Relaxed structures: P63/mmc Zr(0001) on I4/mcm Ta2B(101)

7 cells of Zr(0001) on 3 of Ta2B(101), with [1-100] along [010]; the film is strained by +2.9% and −0.1% in the plane and −0.9% along its normal. The learned potential PET-MAD placed the film on the substrate, for up to three pairs of terminations. DFT then relaxed up to 6 Å on each side of the interface, with the rest of the substrate held and the rest of the film rigid, and the same atoms of each slab alone.

The interface (B21Ta42Zr35), relaxed in r2SCAN+rVV10:
98
Lattice="-3.5038 4.5821 0 -7.2364 -9.1642 0 0 0 38.4" pbc="T T F"
Ta -9.855 -5.17 7.358
Ta -5.107 -5.17 7.358
Ta -3.863 -0.588 7.358
Ta -7.534 -7.032 7.85
B -8.789 -3.029 7.808
B -4.041 -3.029 7.808
Ta -6.289 -2.45 7.85
B -2.796 1.553 7.808
Ta -5.045 2.133 7.85
Ta -7.47 -4.568 9.107
Ta -6.225 0.014 9.107
Ta -1.477 0.014 9.107
B -9.778 -3.817 9.304
B -5.03 -3.817 9.304
B -3.785 0.765 9.304
Ta -5.191 -6.295 9.773
Ta -3.947 -1.712 9.773
Ta -2.702 2.87 9.773
Ta -7.599 -7.063 10.958
Ta -6.355 -2.481 10.958
Ta -5.111 2.101 10.958
B -6.49 -4.946 11.403
B -5.246 -0.363 11.403
B -0.498 -0.363 11.403
Ta -8.802 -4.277 11.58
Ta -4.054 -4.277 11.58
Ta -2.81 0.305 11.58
Ta -5.256 -6.438 12.834
Ta -4.011 -1.856 12.834
Ta -2.767 2.726 12.834
B -7.63 -5.834 13.143
B -6.386 -1.252 13.143
B -1.637 -1.252 13.143
Ta -7.669 -8.284 13.452
Ta -6.425 -3.702 13.452
Ta -5.181 0.881 13.452
Ta -8.829 -4.312 14.71
Ta -4.095 -4.327 14.701
Ta -2.839 0.265 14.698
B -8.834 -6.747 14.946
B -2.865 -2.171 14.95
B -7.605 -2.184 14.994
Ta -6.477 -6.173 15.341
Ta -5.247 -1.609 15.315
Ta -3.994 2.98 15.313
Ta -7.78 -8.318 16.513
Ta -5.315 0.832 16.475
Ta -6.501 -3.739 16.566
B -4.168 -3.18 16.893
B -8.986 -3.216 16.976
B -3.025 1.342 16.957
Ta -2.897 -1.062 17.138
Ta -8.91 -5.651 17.173
Ta -7.656 -1.014 17.21
Ta -5.289 -1.606 18.447
B -4.085 0.572 18.395
Ta -4.068 2.904 18.409
Ta -6.571 -6.223 18.502
B -10.037 -4.054 18.54
B -5.342 -4.087 18.781
Ta -7.738 -3.457 18.956
Ta -2.952 -3.396 18.957
Ta -1.735 1.001 18.971
Zr -9.263 -5.946 20.473
Zr -7.631 -1.094 20.503
Zr -4.368 0.716 20.88
Zr -6.497 -7.747 20.998
Zr -1.948 -1.035 21.031
Zr -4.788 -2.528 21.092
Zr -6.962 -4.56 21.388
Zr -3.273 -4.044 23.289
Zr -1.307 1.24 23.327
Zr -5.781 -6.076 23.581
Zr -9.058 -4.752 23.586
Zr -6.389 -2.647 23.598
Zr -3.781 -0.774 23.58
Zr -4.245 2.498 23.564
Zr -6.543 -7.816 26.037
Zr -7.011 -4.543 26.037
Zr -4.443 -2.579 26.037
Zr -7.478 -1.27 26.037
Zr -1.874 -0.616 26.037
Zr -4.91 0.694 26.037
Zr -2.342 2.657 26.037
Zr -5.884 -6.019 28.625
Zr -8.92 -4.71 28.625
Zr -3.316 -4.055 28.625
Zr -6.352 -2.746 28.625
Zr -3.784 -0.782 28.625
Zr -1.216 1.182 28.625
Zr -4.252 2.491 28.625
Zr -6.565 -7.8 31.033
Zr -7.033 -4.527 31.033
Zr -4.465 -2.563 31.033
Zr -7.5 -1.254 31.033
Zr -1.896 -0.599 31.033
Zr -4.932 0.71 31.033
Zr -2.364 2.674 31.033

The strained slab of P63/mmc Zr(0001) alone (Zr35), relaxed in r2SCAN+rVV10:
35
Lattice="-3.5038 4.5821 0 -7.2364 -9.1642 0 0 0 23.04" pbc="T T F"
Zr -6.534 -7.799 6.539
Zr -7.001 -4.528 6.539
Zr -4.433 -2.564 6.541
Zr -7.47 -1.254 6.54
Zr -1.864 -0.6 6.539
Zr -4.902 0.71 6.539
Zr -2.334 2.672 6.542
Zr -5.869 -5.99 8.923
Zr -8.904 -4.682 8.927
Zr -3.3 -4.028 8.924
Zr -6.336 -2.719 8.925
Zr -3.768 -0.753 8.925
Zr -1.199 1.209 8.924
Zr -4.237 2.518 8.924
Zr -6.522 -7.807 11.52
Zr -6.99 -4.534 11.52
Zr -4.422 -2.571 11.52
Zr -7.458 -1.261 11.52
Zr -1.854 -0.607 11.52
Zr -4.89 0.702 11.52
Zr -2.321 2.666 11.52
Zr -5.863 -6.01 14.108
Zr -8.899 -4.701 14.108
Zr -3.295 -4.046 14.108
Zr -6.331 -2.737 14.108
Zr -3.763 -0.773 14.108
Zr -1.195 1.19 14.108
Zr -4.231 2.499 14.108
Zr -6.544 -7.791 16.516
Zr -7.012 -4.518 16.516
Zr -4.444 -2.554 16.516
Zr -7.48 -1.245 16.516
Zr -1.876 -0.591 16.516
Zr -4.912 0.719 16.516
Zr -2.344 2.682 16.516
